Relaxed crystal structures

BiSnO2Br (I4mm), relaxed in r2SCAN+rVV10:
{"group": "I4mm", "cell": {"a": 3.891, "c": 13.1}, "sites": [["Bi", "2a", 0, 0, 0], ["Sn", "2a", 0, 0, 0.3183], ["O", "4b", 0, 0.5, 0.4075], ["Br", "2a", 0, 0, 0.6289]]}

BiSnO2Br (Cmcm), relaxed in r2SCAN+rVV10:
{"group": "Cmcm", "cell": {"a": 5.562, "b": 12.409, "c": 5.556}, "sites": [["Bi", "4c", 0, 0.4054, 0.25], ["Sn", "4c", 0, 0.0944, 0.25], ["O", "8e", 0.2539, 0, 0], ["Br", "4c", 0, 0.7517, 0.25]]}

SnH3CPO3 (P21/c), relaxed in r2SCAN+rVV10:
{"group": "P2_1/c", "cell": {"a": 4.56, "b": 15.077, "c": 6.539, "beta": 100.24}, "sites": [["Sn", "4e", 0.0681, 0.1617, 0.2743], ["H", "4e", 0.2978, 0.5372, 0.6154], ["H", "4e", 0.366, 0.0276, 0.7013], ["H", "4e", 0.3891, 0.1047, 0.9106], ["C", "4e", 0.4882, 0.5738, 0.6996], ["P", "4e", 0.3633, 0.6581, 0.8548], ["O", "4e", 0.151, 0.7176, 0.7063], ["O", "4e", 0.2125, 0.6123, 0.0179], ["O", "4e", 0.3613, 0.212, 0.5409]]}

SnHPO4 (P21/c), relaxed in r2SCAN+rVV10:
{"group": "P2_1/c", "cell": {"a": 4.595, "b": 13.431, "c": 5.753, "beta": 98.37}, "sites": [["Sn", "4e", 0.0609, 0.1552, 0.119], ["H", "4e", 0.4118, 0.0131, 0.7093], ["P", "4e", 0.4184, 0.6506, 0.9251], ["O", "4e", 0.186, 0.7183, 0.7864], ["O", "4e", 0.3127, 0.2135, 0.4658], ["O", "4e", 0.3039, 0.59, 0.1151], ["O", "4e", 0.4878, 0.0805, 0.7699]]}

NaSn(HPO4)F (Pnma), relaxed in r2SCAN+rVV10:
{"group": "Pnma", "cell": {"a": 4.74, "b": 5.187, "c": 18.553}, "sites": [["Na", "4c", 0.2252, 0.25, 0.008], ["Sn", "4c", 0.286, 0.25, 0.6411], ["H", "4c", 0.1822, 0.25, 0.2557], ["P", "4c", 0.263, 0.25, 0.3714], ["O", "4c", 0.3493, 0.25, 0.2872], ["O", "4c", 0.4461, 0.25, 0.1232], ["O", "8d", 0.0997, 0.5091, 0.9039], ["F", "4c", 0.1645, 0.25, 0.5358]]}

NaSn(HPO4)F (P21/c), relaxed in r2SCAN+rVV10:
{"group": "P2_1/c", "cell": {"a": 5.202, "b": 18.505, "c": 4.76, "beta": 92.4}, "sites": [["Na", "4e", 0.2691, 0.0079, 0.2254], ["Sn", "4e", 0.2358, 0.6415, 0.2835], ["H", "4e", 0.2365, 0.2559, 0.1826], ["P", "4e", 0.2333, 0.3719, 0.2647], ["O", "4e", 0.2282, 0.2873, 0.3488], ["O", "4e", 0.2092, 0.1226, 0.4484], ["O", "4e", 0.5166, 0.9027, 0.1072], ["O", "4e", 0.9969, 0.9057, 0.0915], ["F", "4e", 0.2682, 0.5364, 0.1625]]}

SnHPO3 (P21/c), relaxed in r2SCAN+rVV10:
{"group": "P2_1/c", "cell": {"a": 4.632, "b": 12.267, "c": 6.02, "beta": 97.95}, "sites": [["Sn", "4e", 0.0393, 0.1312, 0.2715], ["P", "4e", 0.4001, 0.6415, 0.8298], ["O", "4e", 0.2025, 0.7237, 0.6936], ["O", "4e", 0.2454, 0.5742, 0.9924], ["O", "4e", 0.317, 0.1948, 0.5566], ["H", "4e", 0.4795, 0.5674, 0.671]]}
